Relaxed crystal structures

Sc2AlF9 (P-3m1), relaxed in r2SCAN:
{"group": "P-3m1", "cell": {"a": 5.485, "c": 6.749}, "sites": [["Sc", "2d", "1/3", "2/3", 0.3188], ["Al", "1a", 0, 0, 0], ["F", "3f", 0.5, 0, 0.5], ["F", "6i", 0.1561, 0.8439, 0.1531]]}

ScBe3AlC3 (R3m), relaxed in r2SCAN:
{"group": "R3m", "cell": {"a": 3.224, "c": 24.14}, "sites": [["Sc", "3a", 0, 0, 0], ["C", "3a", 0, 0, 0.7208], ["Be", "3a", 0, 0, 0.4106], ["Be", "3a", 0, 0, 0.7947], ["C", "3a", 0, 0, 0.4901], ["Be", "3a", 0, 0, 0.1798], ["Al", "3a", 0, 0, 0.5753], ["C", "3a", 0, 0, 0.2652]]}

ScBeAlC2 (P2/m), relaxed in r2SCAN:
{"group": "P2/m", "cell": {"a": 5.663, "b": 3.282, "c": 5.582, "beta": 90.62}, "sites": [["Sc", "1a", 0, 0, 0], ["Sc", "1e", 0.5, 0.5, 0], ["C", "2m", 0.33, 0, 0.2626], ["C", "2n", 0.8432, 0.5, 0.2608], ["Al", "2m", 0.6811, 0, 0.3751], ["Be", "2n", 0.1576, 0.5, 0.3498]]}

ScBeAlC2 (P21/m), relaxed in r2SCAN:
{"group": "P2_1/m", "cell": {"a": 5.804, "b": 3.261, "c": 5.514, "beta": 88.57}, "sites": [["Sc", "2e", 0.2638, 0.25, 0.0224], ["C", "2e", 0.5743, 0.25, 0.2665], ["C", "2e", 0.9143, 0.25, 0.736], ["Al", "2e", 0.8982, 0.25, 0.3637], ["Be", "2e", 0.5574, 0.25, 0.6273]]}

ScBe3AlC3 (P21/m), relaxed in r2SCAN:
{"group": "P2_1/m", "cell": {"a": 5.625, "b": 3.211, "c": 8.258, "beta": 103.63}, "sites": [["Sc", "2e", 0.241, 0.25, 0.0085], ["C", "2e", 0.986, 0.25, 0.1846], ["C", "2e", 0.531, 0.25, 0.8152], ["C", "2e", 0.7469, 0.25, 0.5051], ["Al", "2e", 0.6736, 0.25, 0.2541], ["Be", "2e", 0.8369, 0.25, 0.7488], ["Be", "2e", 0.0799, 0.25, 0.4181], ["Be", "2e", 0.4602, 0.25, 0.5796]]}

ScBe3AlC3 (R3m), relaxed in r2SCAN:
{"group": "R3m", "cell": {"a": 3.224, "c": 48.265}, "sites": [["Sc", "3a", 0, 0, 0], ["C", "3a", 0, 0, 0.3604], ["Be", "3a", 0, 0, 0.7052], ["Al", "3a", 0, 0, 0.403], ["C", "3a", 0, 0, 0.7482], ["Sc", "3a", 0, 0, 0.1155], ["C", "3a", 0, 0, 0.4758], ["Be", "3a", 0, 0, 0.8208], ["Be", "3a", 0, 0, 0.5127], ["C", "3a", 0, 0, 0.8605], ["Be", "3a", 0, 0, 0.2054], ["Be", "3a", 0, 0, 0.8974], ["C", "3a", 0, 0, 0.245], ["Be", "3a", 0, 0, 0.59], ["Al", "3a", 0, 0, 0.2877], ["C", "3a", 0, 0, 0.6326]]}
